Relaxed structures: Ta3Pd7Au2

One point defect at a time was put into Ta3Pd7Au2: Au-on-Pd antisite (next to 2 Au, 6 Pd and 4 Ta); Ta vacancy (next to 12 Pd). The perfect cell has 24 atoms. Its lattice was held, and the atoms relaxed.

A neutral Au-on-Pd antisite (next to 2 Au, 6 Pd and 4 Ta) in Ta3Pd7Au2 (I4/mmm), 24-atom cell, relaxed in r2SCAN:
24
Lattice="3.9374 3.9374 0 -3.9374 3.9374 0 1.9687 -1.9687 12.0663" pbc="T T T"
Pd 0 1.969 1.975
Pd -1.969 3.937 1.972
Pd 1.969 3.937 1.972
Au 0 5.906 1.961
Ta -1.937 1.968 4.04
Ta 1.937 1.969 4.04
Au 0 3.943 4.025
Au 3.938 3.932 4.025
Pd 1.969 0 6.045
Pd 0 1.969 6.045
Pd 3.937 1.969 6.044
Pd 1.969 3.937 6.045
Au -1.968 1.97 8.061
Au 1.968 1.968 8.061
Ta 0.005 3.939 8.063
Ta 3.933 3.936 8.063
Pd 1.969 0 10.082
Pd 0 1.969 10.085
Pd 3.937 1.969 10.085
Pd 1.969 3.937 10.088
Ta 1.968 -1.923 12.025
Ta 1.969 1.923 12.025
Pd 0.001 0 12.051
Pd -0.001 3.937 12.051

A neutral Au-on-Pd antisite (next to 2 Au, 6 Pd and 4 Ta) in Ta3Pd7Au2 (I4/mmm), 24-atom cell, relaxed in PBEsol:
24
Lattice="3.9181 3.9181 0 -3.9181 3.9181 0 1.959 -1.959 11.977" pbc="T T T"
Pd 0 1.959 1.966
Pd -1.959 3.918 1.963
Pd 1.959 3.918 1.963
Au 0 5.877 1.95
Ta -1.929 1.959 4.01
Ta 1.929 1.959 4.01
Au 0 3.924 3.998
Au 3.918 3.913 3.998
Pd 1.959 0 6
Pd 0 1.959 5.999
Pd 3.918 1.959 5.998
Pd 1.959 3.918 5.999
Au -1.959 1.96 7.999
Au 1.959 1.958 7.999
Ta 0.004 3.92 8.003
Ta 3.914 3.916 8.003
Pd 1.959 0 10.003
Pd 0 1.959 10.005
Pd 3.918 1.959 10.006
Pd 1.959 3.918 10.01
Ta 1.959 -1.916 11.937
Ta 1.959 1.916 11.937
Pd 0 0 11.962
Pd 0 3.918 11.962

A neutral Ta vacancy (next to 12 Pd) in Ta3Pd7Au2 (I4/mmm), 24-atom cell, relaxed in r2SCAN:
{"group": "Cmmm", "cell": {"a": 5.568, "b": 24.133, "c": 5.568}, "sites": [["Au", "4i", 0, 0.166, 0], ["Au", "4j", 0, 0.3342, 0.5], ["Pd", "2b", 0, 0.5, 0], ["Pd", "2d", 0, 0, 0.5], ["Pd", "8m", 0.25, 0.25, 0.2507], ["Pd", "16r", 0.25, 0.4168, 0.2497], ["Ta", "2c", 0, 0.5, 0.5], ["Ta", "4i", 0, 0.3366, 0], ["Ta", "4j", 0, 0.1628, 0.5]]}

A neutral Ta vacancy (next to 12 Pd) in Ta3Pd7Au2 (I4/mmm), 24-atom cell, relaxed in PBEsol:
{"group": "Cmmm", "cell": {"a": 5.541, "b": 23.954, "c": 5.541}, "sites": [["Au", "4i", 0, 0.1659, 0], ["Au", "4j", 0, 0.3346, 0.5], ["Pd", "2b", 0, 0.5, 0], ["Pd", "2d", 0, 0, 0.5], ["Pd", "8m", 0.25, 0.25, 0.2508], ["Pd", "16r", 0.2498, 0.0831, 0.2495], ["Ta", "2c", 0, 0.5, 0.5], ["Ta", "4i", 0, 0.3364, 0], ["Ta", "4j", 0, 0.1631, 0.5]]}
